Relaxed structures from a DFT study of interstitial H near the interface of HfO2 on In-terminated InP(001)

They can include metastable forms and reference structures, such as a clean host or a free molecule. Learned potentials proposed many of the starting structures, and made any amorphous part.

A periodic cell (H3Hf40In48O91P40, charge +1), relaxed in r2SCAN:
222
Lattice="11.8136 0 0 0 11.8136 0 -0.8021 0.7051 27.9106" pbc="T T T"
O 1.426 1.484 0.214
In 11.656 8.857 0.24
In 5.27 9.293 0.234
In 8.933 5.786 0.323
H 9.728 10.484 0.416
In 8.803 0.181 0.633
In 11.63 3.149 0.589
In 2.767 0.109 1.187
P 7.092 4.505 1.544
P 1.373 4.841 1.639
P 4.007 7.59 1.625
P 10.049 7.562 1.716
P 6.95 10.565 1.723
P 4.347 1.918 1.847
P 1.054 10.345 1.998
P 10.082 1.8 2.07
In 5.614 6.099 3.02
In 8.47 9.065 3.14
In 2.679 3.337 3.227
In 11.577 6.074 3.206
In 5.64 0.22 3.321
In 11.508 0.188 3.419
In 8.466 3.238 3.35
In 2.655 8.925 3.363
P 7.046 7.538 4.614
P 1.266 1.726 4.698
P 4.202 4.727 4.694
P 10.033 4.684 4.731
P 4.113 10.531 4.736
P 9.959 10.473 4.712
P 7.085 1.681 4.807
P 1.143 7.516 4.802
In 2.651 0.21 6.222
In 8.569 0.163 6.233
In 11.511 3.14 6.167
In 5.584 3.193 6.206
In 2.684 6.095 6.235
In 8.525 6.133 6.19
In 5.609 9.018 6.165
In 11.472 9.05 6.208
P 10.067 1.636 7.674
P 4.117 1.71 7.673
P 1.162 4.62 7.651
P 7.067 4.641 7.693
P 4.13 7.591 7.701
P 10.007 7.578 7.676
P 1.144 10.542 7.67
P 7.094 10.473 7.663
In 8.56 3.118 9.116
In 2.617 3.17 9.146
In 11.5 6.101 9.13
In 5.611 11.997 9.062
In 5.579 6.099 9.196
In 8.562 9.023 9.19
In 2.606 9.053 9.156
In 11.503 11.976 9.215
P 4.129 10.562 10.545
P 7.086 1.606 10.571
P 1.159 1.713 10.639
P 10.034 4.599 10.574
P 1.121 7.579 10.645
P 4.023 4.667 10.667
P 7.092 7.544 10.662
P 10.081 10.422 10.701
In 5.535 3.083 11.953
In 5.581 9.088 12.018
In 2.677 12.037 12.017
In -0.258 3.257 12.116
In 8.572 6.007 12.102
In 8.543 11.906 12.058
In 2.514 6.135 12.215
In -0.339 8.904 12.305
P 10.006 1.685 13.423
P 6.99 4.507 13.437
P 4.102 7.709 13.539
P 1.315 10.527 13.503
P 4.158 1.645 13.581
P 7.039 10.483 13.573
P 9.98 7.321 13.736
P 0.949 4.778 13.771
In 2.827 3.432 14.726
In 11.36 11.856 14.68
In 8.319 2.89 14.838
In 5.613 6.121 14.777
In 8.396 8.87 14.992
In 2.964 9.378 15.085
In 5.77 12.108 15.05
O 10.176 10.18 15.167
O 3.985 5.066 15.601
In 11.013 5.987 15.766
O 7.225 1.484 15.932
O 9.493 4.316 15.891
O 7.084 7.145 15.891
O 4.477 10.626 16.008
H 2.151 8.937 16.535
O -0.404 7.918 16.73
O -0.193 11.812 16.748
O 2.501 3.071 16.786
Hf 10.708 9.843 17.04
O 0.932 5.627 17.138
O 8.613 9.034 17.155
Hf 3.11 5.09 17.421
O 5.062 1.15 17.608
O 6.978 3.611 17.697
Hf 8.907 4.08 17.781
O 2.99 7.096 17.845
O 6.819 11.228 17.78
O 9.108 2.039 17.899
Hf 7.171 7.379 17.869
Hf 4.837 10.849 17.938
O -0.028 2.81 17.967
O 10.242 5.752 17.952
Hf 7.104 1.507 18.137
Hf 3.379 2 18.218
Hf 0.971 7.531 18.225
O 5.803 8.792 18.244
O 0.586 9.527 18.333
O 9.759 11.113 18.326
Hf 10.929 1.067 18.353
O 4.377 3.847 18.357
O 5.458 6.3 18.404
O 2.927 11.767 18.401
Hf 0.055 4.537 18.808
O 7.828 5.58 18.952
Hf 8.105 10.16 19.005
O 2.021 4.864 19.219
Hf 4.233 7.669 19.413
O 8.489 7.96 19.392
Hf 5.968 4.541 19.459
O 3.986 9.768 19.528
O 9.904 4.11 19.606
O 0.45 11.886 19.596
Hf 1.869 10.425 19.653
O 6.316 2.571 19.853
O -0.221 6.849 19.896
O 2.142 8.168 19.948
O 7.735 12.248 19.897
Hf 9.503 6.322 20.005
O 3.058 2.455 20.134
O 10.387 1.474 20.498
O 4.132 5.55 20.562
O 6.796 9.789 20.611
O 9.507 10.073 20.594
O 5.016 12.098 20.661
O 0.295 4.033 20.805
Hf 2.306 4.31 21.163
Hf 10.939 11.432 21.203
O 0.544 9.871 21.322
Hf 6.784 1.374 21.4
Hf 10.217 3.26 21.438
O 4.843 7.974 21.377
Hf 4.974 10.206 21.426
O 6.484 4.984 21.51
O 2.838 11.078 21.471
Hf 3.407 1.25 21.724
O 9.309 5.191 21.736
Hf 0.954 7.768 21.7
O 8.258 2.72 22.075
Hf 8.211 9.86 22.098
O 2.016 2.681 22.317
Hf 5 6.13 22.349
O 1.822 5.972 22.365
O 5.016 2.106 22.508
O 8.212 7.941 22.493
O 6.704 11.367 22.597
O 0.437 12.231 22.554
O 9.661 11.231 22.805
O -0.497 7.728 22.939
O 2.257 8.718 23
O 3.897 4.535 23.198
Hf 7.851 4.617 23.165
Hf 1.643 10.65 23.222
O -0.618 3.411 23.303
O 4.582 10.185 23.408
O 2.722 0.75 23.725
Hf 0.813 1.958 23.833
O 6.529 6.073 23.869
O 4.041 6.839 24.141
O 8.067 9.832 24.225
O 6.578 3.253 24.298
O 9.124 5.939 24.298
O -0.062 10.062 24.267
Hf 4.669 2.996 24.394
Hf 2.23 5.71 24.436
Hf 8.078 7.739 24.487
Hf 6.256 10.824 24.595
O 10.818 1 24.728
O 8.927 3.47 24.678
O 1.842 3.676 24.689
O 0.206 5.99 24.794
O 6.022 8.523 24.764
Hf 3.726 8.826 24.823
Hf 9.866 10.825 24.775
O 5.244 0.895 24.929
Hf 10.565 4.604 24.865
Hf -0.1 8.096 24.9
O 2.433 10.399 25.111
O 7.954 11.983 25.277
O 1.973 7.658 25.352
O 9.809 8.61 25.376
Hf 7.789 2.107 25.611
Hf 5.501 6.561 25.717
Hf 3.415 12.104 25.742
O 1.343 1.338 25.795
O 5.036 4.618 25.975
O 4.807 10.445 26.078
O 3.659 2.425 26.284
O -0.32 3.514 26.329
O 7.343 6.923 26.396
Hf -0.639 1.204 26.643
Hf 1.802 3.307 26.666
O 2.307 5.25 26.656
O 4.222 7.805 26.661
O 10.71 11.079 26.708
O 9.341 1.933 26.966
O 0.084 8.092 27.099
O 9.843 5.49 27.249
O 6.711 2.251 27.292
H 10.511 6.202 27.317
In 1.969 7.163 27.549
O 3.13 11.633 27.698
In 5.109 3.478 27.805

A periodic cell (H3Hf40In48O91P40, charge +1), relaxed in r2SCAN:
222
Lattice="11.8136 0 0 0 11.8136 0 -0.8021 0.7051 27.9106" pbc="T T T"
O 1.336 1.604 0.22
In 9.102 5.548 0.162
In 5.292 9.321 0.257
In 11.431 9.072 0.416
In 8.851 0.238 0.633
H 9.878 10.492 0.647
In 11.609 3.18 0.743
In 2.736 0.155 1.15
P 7.145 4.495 1.509
P 4.043 7.596 1.636
P 1.394 4.877 1.677
P 10.014 7.419 1.678
P 7.024 10.567 1.689
P 4.329 1.93 1.841
P 1.08 10.394 2.051
P 10.087 1.782 2.163
In 5.663 6.082 3.001
In 8.487 9.005 3.116
In 11.591 6.081 3.244
In 5.663 0.224 3.281
In 2.687 3.348 3.254
In 8.444 3.246 3.371
In 2.681 8.925 3.37
In 11.524 0.186 3.502
P 7.054 7.53 4.621
P 1.283 1.745 4.737
P 4.232 4.736 4.694
P 10.035 4.681 4.747
P 9.957 10.433 4.713
P 4.145 10.539 4.721
P 7.076 1.673 4.812
P 1.158 7.535 4.815
In 2.681 0.211 6.229
In 11.513 3.15 6.196
In 5.589 3.193 6.22
In 2.703 6.1 6.238
In 8.536 6.134 6.206
In 5.622 9.022 6.169
In 11.483 9.051 6.234
In 8.57 11.961 6.226
P 10.065 1.627 7.674
P 4.128 1.714 7.689
P 1.175 4.634 7.66
P 7.074 4.643 7.702
P 4.142 7.598 7.706
P 10.016 7.578 7.693
P 7.101 10.473 7.673
P 1.162 10.55 7.675
In 8.568 3.117 9.123
In 11.513 6.108 9.148
In 5.624 12 9.077
In 2.624 3.178 9.156
In 5.587 6.104 9.207
In 8.571 9.027 9.205
In 2.616 9.057 9.167
In 11.512 11.981 9.222
P 7.094 1.613 10.583
P 1.164 1.721 10.644
P 10.041 4.602 10.579
P 4.136 10.568 10.554
P 4.029 4.675 10.675
P 1.131 7.59 10.658
P 7.097 7.551 10.671
P 10.089 10.431 10.709
In 5.54 3.091 11.964
In 5.587 9.095 12.031
In 2.684 12.048 12.026
In -0.252 3.265 12.126
In 8.58 6.014 12.111
In 8.551 11.913 12.072
In 2.521 6.144 12.229
In -0.328 8.92 12.32
P 10.01 1.698 13.43
P 6.993 4.52 13.443
P 1.318 10.547 13.516
P 4.162 1.656 13.59
P 4.105 7.721 13.551
P 7.039 10.498 13.582
P 9.987 7.336 13.739
P 0.953 4.787 13.778
In 2.829 3.442 14.739
In 11.367 11.881 14.699
In 8.32 2.902 14.845
In 5.619 6.133 14.79
In 8.402 8.887 14.995
In 2.966 9.392 15.096
In 5.768 12.117 15.071
O 10.179 10.203 15.171
O 3.988 5.077 15.604
In 11.009 6.006 15.776
O 7.225 1.499 15.939
O 9.493 4.324 15.891
O 7.093 7.168 15.886
O 4.47 10.637 16.027
H 2.136 8.943 16.533
O -0.404 7.946 16.727
O 2.502 3.088 16.796
O -0.193 11.834 16.766
Hf 10.705 9.87 17.048
O 0.941 5.652 17.136
O 8.614 9.054 17.156
Hf 3.117 5.114 17.429
O 5.055 1.168 17.61
O 6.983 3.631 17.7
Hf 8.915 4.099 17.786
O 6.814 11.248 17.784
O 9.104 2.057 17.914
O 10.246 5.772 17.932
O 2.989 7.12 17.852
Hf 7.181 7.404 17.867
O -0.037 2.826 17.971
Hf 4.832 10.869 17.959
Hf 7.1 1.527 18.144
Hf 3.38 2.025 18.235
Hf 0.968 7.556 18.217
O 5.813 8.812 18.26
O 0.581 9.552 18.343
O 9.748 11.137 18.325
Hf 10.921 1.088 18.379
O 4.381 3.863 18.357
O 5.462 6.317 18.37
O 2.92 11.793 18.422
Hf 0.057 4.559 18.805
O 7.832 5.607 18.945
Hf 8.101 10.182 19.014
O 2.028 4.859 19.216
Hf 5.973 4.564 19.445
Hf 4.243 7.675 19.414
O 8.493 7.986 19.397
O 3.978 9.783 19.534
O 9.914 4.149 19.605
O 0.445 11.908 19.623
Hf 1.86 10.448 19.664
O 6.296 2.588 19.851
O -0.216 6.866 19.883
O 7.719 12.268 19.903
Hf 9.502 6.337 20.012
O 2.136 8.188 19.952
O 3.065 2.483 20.154
O 10.384 1.497 20.52
O 4.132 5.625 20.516
O 6.786 9.815 20.617
O 9.499 10.119 20.606
O 4.992 12.111 20.666
O 0.293 4.068 20.802
Hf 2.3 4.306 21.166
Hf 10.94 11.473 21.246
O 0.537 9.893 21.345
Hf 6.756 1.392 21.398
O 4.828 8.01 21.389
Hf 4.962 10.219 21.436
Hf 10.225 3.295 21.469
O 6.466 4.994 21.494
O 2.825 11.078 21.497
Hf 3.37 1.257 21.747
O 9.274 5.211 21.726
Hf 0.973 7.786 21.675
O 8.226 2.732 22.069
Hf 8.197 9.881 22.102
O 1.957 2.677 22.316
Hf 4.986 6.143 22.329
O 1.802 5.987 22.366
O 4.988 2.1 22.525
O 8.189 7.956 22.479
O 6.687 11.376 22.614
O 0.428 12.265 22.616
O 9.64 11.238 22.827
O -0.534 7.7 22.879
O 2.216 8.718 23.036
O 3.893 4.541 23.088
Hf 7.831 4.597 23.155
O -0.649 3.406 23.28
Hf 1.625 10.688 23.251
O 4.568 10.172 23.424
O 2.747 0.765 23.75
Hf 0.742 2.063 23.899
O 6.497 6.072 23.852
O 3.987 6.819 24.142
O 8.048 9.82 24.243
O 6.519 3.273 24.318
O 9.068 5.926 24.289
O -0.084 10.024 24.259
Hf 4.58 2.997 24.383
Hf 2.198 5.673 24.417
Hf 8.034 7.727 24.46
Hf 6.239 10.829 24.61
O 10.81 0.925 24.735
O 8.912 3.421 24.65
O 2.129 3.607 24.677
O 0.165 5.908 24.782
Hf -0.148 8.041 24.779
O 5.988 8.493 24.777
Hf 3.693 8.814 24.812
Hf 9.863 10.808 24.785
O 5.26 0.894 24.954
Hf 10.412 4.649 25.143
O 2.416 10.385 25.129
O 7.938 11.962 25.324
O 1.893 7.646 25.385
O 9.804 8.528 25.351
Hf 7.73 2.098 25.588
Hf 5.486 6.544 25.701
Hf 3.405 12.091 25.761
O 1.412 1.232 25.879
O -0.119 3.236 25.909
O 4.955 4.624 25.958
O 4.794 10.416 26.093
O 3.699 2.383 26.358
O 7.34 6.867 26.376
Hf -0.629 1.198 26.627
Hf 1.837 3.258 26.668
O 2.227 5.221 26.675
O 4.171 7.757 26.655
O 10.719 11.048 26.702
O 9.337 1.897 26.968
O 9.852 5.099 27.132
O 0.026 8.098 27.249
O 6.733 2.28 27.312
In 2.105 7.147 27.529
H -0.54 7.364 27.538
O 3.133 11.62 27.739
In 5.109 3.484 27.8

A periodic cell (H3Hf40In48O91P40, charge -1), relaxed in r2SCAN:
222
Lattice="11.8136 0 0 0 11.8136 0 -0.8021 0.7051 27.9106" pbc="T T T"
In 9.061 5.408 0.121
O 1.328 1.632 0.196
In 0.003 8.925 0.217
In 5.304 9.42 0.329
H 9.598 10.486 0.266
In 8.724 0.166 0.641
H 11.571 6.282 0.568
In 11.585 3.159 0.787
In 2.703 0.17 1.175
P 10.557 7.047 1.284
P 7.091 4.506 1.536
P 4.039 7.606 1.624
P 1.419 4.819 1.706
P 4.306 1.926 1.876
P 6.94 10.601 1.852
P 1.02 10.412 2.05
P 10.02 1.73 2.135
In 8.645 8.789 2.859
In 5.64 6.145 3.069
In 2.675 3.315 3.285
In 11.645 5.979 3.339
In 2.651 8.935 3.347
In 5.592 0.236 3.365
In 8.415 3.22 3.364
In 11.424 0.165 3.555
P 7.033 7.616 4.648
P 4.191 4.746 4.725
P 9.852 10.416 4.729
P 1.22 1.733 4.761
P 9.966 4.679 4.783
P 1.129 7.569 4.844
P 4.064 10.538 4.781
P 7.037 1.699 4.863
In 11.458 3.149 6.217
In 5.554 3.222 6.25
In 8.443 6.174 6.201
In 5.568 9.006 6.19
In 11.409 9.1 6.228
In 8.554 11.968 6.242
In 2.603 0.208 6.264
In 2.67 6.125 6.258
P 4.081 1.722 7.705
P 10.016 1.651 7.727
P 1.132 4.646 7.672
P 7.033 4.665 7.747
P 9.973 7.583 7.699
P 1.101 10.549 7.726
P 7.052 10.488 7.688
P 4.082 7.611 7.766
In 11.468 6.122 9.149
In 5.583 12.011 9.083
In 8.523 3.141 9.153
In 2.583 3.189 9.162
In 5.539 6.119 9.235
In 8.528 9.039 9.197
In 2.559 9.064 9.202
In 11.463 11.997 9.248
P 7.048 1.623 10.607
P 10.005 4.623 10.605
P 4.099 10.58 10.574
P 1.131 1.734 10.668
P 3.984 4.679 10.704
P 1.079 7.592 10.691
P 7.062 7.569 10.693
P 10.041 10.435 10.73
In 5.498 3.097 11.985
In 5.555 9.114 12.047
In 2.654 12.059 12.04
In -0.287 3.28 12.135
In 8.548 6.037 12.124
In 8.504 11.919 12.083
In 2.481 6.15 12.247
In 11.44 8.931 12.334
P 9.98 1.702 13.43
P 6.964 4.53 13.45
P 1.292 10.551 13.527
P 4.129 1.658 13.618
P 4.075 7.728 13.563
P 6.999 10.514 13.609
P 0.917 4.79 13.801
P 9.956 7.347 13.759
In 11.345 11.895 14.699
In 8.297 2.913 14.843
In 2.794 3.445 14.753
In 5.599 6.148 14.796
In 8.382 8.908 15.003
In 2.943 9.399 15.108
In 5.737 12.135 15.11
O 10.16 10.218 15.174
O 3.97 5.075 15.592
In 11.008 6.013 15.777
O 7.231 1.496 15.937
O 9.485 4.323 15.877
O 7.078 7.186 15.882
O 4.457 10.621 16.045
H 2.107 8.947 16.541
O -0.4 7.956 16.718
O 2.495 3.087 16.81
O -0.189 11.837 16.76
Hf 10.706 9.875 17.047
O 0.958 5.665 17.131
O 8.616 9.054 17.16
Hf 3.135 5.123 17.434
O 5.064 1.163 17.573
O 7.001 3.628 17.688
Hf 8.934 4.092 17.778
O 3.004 7.127 17.835
O 6.819 11.245 17.787
O 9.107 2.05 17.912
O -0.07 2.845 17.939
O 10.256 5.77 17.902
Hf 7.191 7.406 17.866
Hf 4.839 10.866 17.973
Hf 7.108 1.524 18.147
Hf 3.4 2.025 18.232
Hf 0.982 7.568 18.209
O 4.404 3.858 18.334
O 5.468 6.312 18.341
O 5.824 8.811 18.271
O 0.578 9.561 18.341
O 9.754 11.141 18.324
Hf 10.929 1.092 18.379
O 2.933 11.796 18.419
Hf 0.072 4.569 18.793
O 7.847 5.61 18.926
Hf 8.108 10.184 19.03
O 2.047 4.849 19.202
Hf 5.992 4.565 19.429
Hf 4.251 7.671 19.412
O 8.501 7.985 19.399
O 3.98 9.78 19.534
O 9.928 4.166 19.597
O 0.458 11.918 19.61
Hf 1.867 10.448 19.669
O 6.294 2.583 19.832
O -0.209 6.856 19.858
O 2.143 8.19 19.929
O 7.73 12.271 19.896
Hf 9.52 6.337 20.006
O 3.095 2.483 20.146
O 10.397 1.502 20.503
O 4.154 5.63 20.481
O 6.799 9.819 20.625
O 9.5 10.125 20.61
O 5.007 12.105 20.644
O 0.314 4.06 20.776
Hf 2.322 4.3 21.159
Hf 10.952 11.479 21.246
O 0.542 9.903 21.324
Hf 6.766 1.4 21.403
O 4.857 8.005 21.369
Hf 4.973 10.22 21.435
Hf 10.243 3.297 21.463
O 6.496 4.988 21.459
O 2.835 11.095 21.483
O 9.304 5.228 21.72
Hf 0.994 7.798 21.699
Hf 3.386 1.26 21.752
O 8.239 2.741 22.023
Hf 8.206 9.899 22.125
O 1.975 2.674 22.301
O 1.821 5.981 22.339
Hf 5.016 6.13 22.308
O 5.013 2.089 22.522
O 8.209 7.978 22.504
O 6.709 11.404 22.608
O 0.434 12.268 22.601
O 9.659 11.238 22.826
O -0.465 7.724 22.916
O 2.308 8.767 22.944
O 3.918 4.521 23.036
O -0.602 3.4 23.233
Hf 7.857 4.609 23.15
Hf 1.629 10.687 23.248
O 4.621 10.186 23.419
O 2.736 0.753 23.74
O 6.518 6.063 23.825
Hf 0.765 2.062 23.905
O 4.04 6.797 24.087
O 6.551 3.281 24.324
O 9.083 5.936 24.299
O 8.048 9.847 24.265
O -0.065 10.027 24.266
Hf 4.606 2.991 24.406
Hf 2.221 5.668 24.38
O 8.962 3.422 24.549
Hf 8.056 7.744 24.49
Hf 6.243 10.876 24.628
O 10.832 0.926 24.719
O 2.209 3.582 24.671
O 0.177 5.903 24.791
O 6 8.479 24.781
Hf 3.733 8.799 24.779
Hf 9.888 10.813 24.795
O 5.213 0.903 24.933
Hf -0.1 8.046 24.895
Hf 10.432 4.647 25.144
O 2.451 10.361 25.105
O 1.979 7.586 25.207
O 7.941 12.031 25.268
O 9.811 8.557 25.376
Hf 7.817 2.148 25.608
Hf 5.483 6.525 25.679
O -0.054 3.22 25.816
Hf 3.384 12.082 25.775
O 1.429 1.221 25.883
O 4.954 4.604 25.943
O 4.819 10.434 26.121
O 3.712 2.377 26.396
O 7.337 6.825 26.353
Hf -0.627 1.231 26.62
O 4.151 7.721 26.611
Hf 1.856 3.277 26.663
O 2.212 5.24 26.664
O 10.683 11.103 26.717
O 9.388 2.001 26.94
O 0.362 8.351 26.986
O 9.802 4.935 27.088
O 6.737 2.286 27.296
In 2.079 7.206 27.476
O 3.07 11.62 27.74
In 5.105 3.464 27.826

A periodic cell (H3Hf40In48O91P40, charge -1), relaxed in r2SCAN:
222
Lattice="11.8136 0 0 0 11.8136 0 -0.8021 0.7051 27.9106" pbc="T T T"
O 1.465 1.577 0.135
In 11.666 8.801 0.2
In 5.25 9.186 0.215
In 9.025 5.487 0.358
In 10.726 3.322 0.475
In 8.478 0.097 0.64
In 2.71 0.103 1.114
H 1.567 5.192 1.11
P 6.867 4.567 1.603
P 9.925 7.581 1.639
P 3.869 7.54 1.665
P 4.273 1.853 1.923
P 6.782 10.454 1.864
P 0.825 4.374 1.995
P 0.972 10.366 1.967
P 9.839 1.573 2.127
In 5.394 6.015 3.082
In 8.407 8.989 3.178
In 2.589 3.15 3.349
In 8.253 3.153 3.294
In 11.321 6.139 3.275
In 11.371 0.09 3.444
In 5.486 0.162 3.419
In 2.507 8.921 3.353
P 6.913 7.47 4.632
P 9.831 4.61 4.732
P 1.098 1.618 4.789
P 4.025 4.662 4.791
P 1.016 7.503 4.83
P 9.849 10.4 4.799
P 3.967 10.457 4.811
P 6.945 1.639 4.881
In 11.359 3.12 6.175
In 8.373 6.066 6.212
In 5.514 8.961 6.189
In 5.456 3.152 6.266
In 2.529 6.069 6.279
In 11.364 9 6.277
In 8.465 11.948 6.264
In 2.513 11.95 6.292
P 9.957 1.61 7.721
P 3.991 1.659 7.722
P 1.022 4.582 7.687
P 4.023 7.547 7.737
P 9.883 7.507 7.707
P 6.991 10.434 7.693
P 6.941 4.6 7.758
P 1.029 10.483 7.756
In 5.523 11.969 9.087
In 8.464 3.096 9.157
In 2.512 3.151 9.168
In 5.475 6.078 9.242
In 11.396 6.074 9.169
In 2.53 9.016 9.204
In 8.472 8.992 9.207
In 11.406 11.964 9.257
P 6.995 1.58 10.605
P 9.947 4.573 10.616
P 4.058 10.536 10.579
P 1.08 1.692 10.678
P 3.926 4.638 10.706
P 1.042 7.545 10.68
P 7.007 7.526 10.695
P 9.994 10.395 10.725
In 5.462 3.073 11.988
In 2.625 12.031 12.042
In -0.324 3.25 12.142
In 8.517 6.015 12.132
In 5.527 9.089 12.057
In 8.47 11.89 12.081
In 2.45 6.127 12.256
In 11.421 8.907 12.325
P 9.949 1.672 13.42
P 6.938 4.507 13.446
P 1.277 10.517 13.525
P 4.101 1.632 13.62
P 4.049 7.705 13.569
P 6.977 10.491 13.608
P 9.947 7.329 13.746
P 0.896 4.758 13.801
In 11.335 11.881 14.684
In 8.294 2.913 14.842
In 2.785 3.433 14.762
In 5.609 6.15 14.794
In 8.391 8.906 14.997
In 2.95 9.395 15.116
In 5.739 12.137 15.109
O 10.163 10.204 15.167
O 3.98 5.06 15.563
O 9.511 4.317 15.842
In 11.051 6.013 15.76
O 7.253 1.475 15.921
O 7.093 7.196 15.861
O 4.484 10.602 16.04
H 2.127 8.98 16.565
O -0.348 7.956 16.692
O -0.162 11.82 16.738
O 2.535 3.094 16.817
Hf 10.738 9.863 17.039
O 1.021 5.673 17.109
O 8.649 9.037 17.153
Hf 3.209 5.138 17.431
O 5.108 1.157 17.55
O 7.054 3.625 17.658
Hf 8.985 4.083 17.75
O 3.063 7.145 17.815
O 6.862 11.24 17.79
O 9.15 2.038 17.883
O -0.031 2.836 17.913
O 10.313 5.76 17.861
Hf 7.245 7.407 17.851
Hf 4.883 10.866 17.964
Hf 7.15 1.524 18.139
Hf 3.452 2.03 18.224
Hf 1.037 7.573 18.189
O 4.466 3.856 18.317
O 5.508 6.306 18.291
O 5.886 8.807 18.29
O 0.608 9.56 18.34
O 9.797 11.125 18.323
Hf 10.969 1.083 18.364
O 2.982 11.8 18.408
Hf 0.137 4.563 18.76
O 7.901 5.612 18.894
Hf 8.148 10.182 19.047
O 2.113 4.862 19.179
Hf 6.046 4.585 19.42
Hf 4.308 7.67 19.401
O 8.554 7.983 19.398
O 4.03 9.785 19.521
O 9.988 4.168 19.563
O 0.508 11.92 19.593
Hf 1.916 10.454 19.659
O 6.345 2.606 19.814
O -0.151 6.851 19.826
O 2.197 8.196 19.912
O 7.775 12.291 19.886
Hf 9.589 6.332 19.973
O 3.149 2.489 20.133
O 10.438 1.488 20.478
O 4.249 5.646 20.455
O 6.852 9.84 20.645
O 9.532 10.139 20.622
O 5.065 12.123 20.639
O 0.381 4.063 20.74
Hf 2.384 4.313 21.136
Hf 11.007 11.472 21.238
O 0.606 9.911 21.312
Hf 6.827 1.44 21.399
Hf 10.289 3.286 21.425
O 6.579 5.04 21.447
O 4.905 8.024 21.36
Hf 5.022 10.233 21.414
O 2.894 11.104 21.473
Hf 3.458 1.276 21.747
O 9.391 5.249 21.692
Hf 1.067 7.813 21.689
O 8.297 2.775 22.002
Hf 8.255 9.941 22.165
O 2.064 2.701 22.3
O 1.943 6.015 22.29
Hf 5.103 6.162 22.309
O 5.076 2.13 22.516
O 8.221 8.035 22.559
O 6.798 11.477 22.605
O 0.489 12.258 22.593
O 9.755 11.211 22.843
O -0.414 7.793 22.888
O 2.387 8.78 22.935
O 3.998 4.571 23.016
O -0.514 3.341 23.147
Hf 7.936 4.67 23.15
Hf 1.691 10.696 23.25
O 4.741 10.219 23.404
O 2.795 0.751 23.717
Hf 0.863 2.04 23.897
O 6.58 6.074 23.858
O 4.122 6.842 24.103
O 9.175 6.011 24.241
O 6.611 3.34 24.341
Hf 2.366 5.677 24.341
O 8.084 9.913 24.333
O 0.027 10.032 24.326
Hf 4.655 3.036 24.419
O 9.037 3.506 24.514
Hf 8.128 7.775 24.542
O 0.376 5.941 24.562
Hf 6.324 11.02 24.625
O 10.902 0.9 24.741
O 2.367 3.609 24.672
Hf 3.857 8.842 24.738
O 6.056 8.45 24.797
Hf 9.964 10.844 24.828
O 5.231 0.981 24.929
Hf 10.643 4.693 24.933
Hf -0.048 8.04 24.877
O 2.558 10.375 25.088
O 2.061 7.643 25.237
O 8.015 12.204 25.162
O 9.881 8.613 25.391
Hf 7.904 2.281 25.618
O 0.078 3.147 25.647
Hf 5.582 6.575 25.724
Hf 3.428 12.109 25.795
O 1.5 1.171 25.854
O 4.951 4.659 25.919
O 4.93 10.487 26.096
O 7.409 6.844 26.43
O 3.738 2.401 26.478
Hf -0.563 1.285 26.64
Hf 1.86 3.306 26.664
O 2.215 5.268 26.749
O 4.247 7.854 26.673
O 10.525 5.186 26.767
O 10.633 11.156 26.812
O 9.52 2.267 26.936
O 0.276 8.249 27.035
O 6.741 2.338 27.296
In 2.138 7.284 27.373
H 8.34 11.299 27.642
O 3.128 11.529 27.734
In 5.091 3.525 27.83
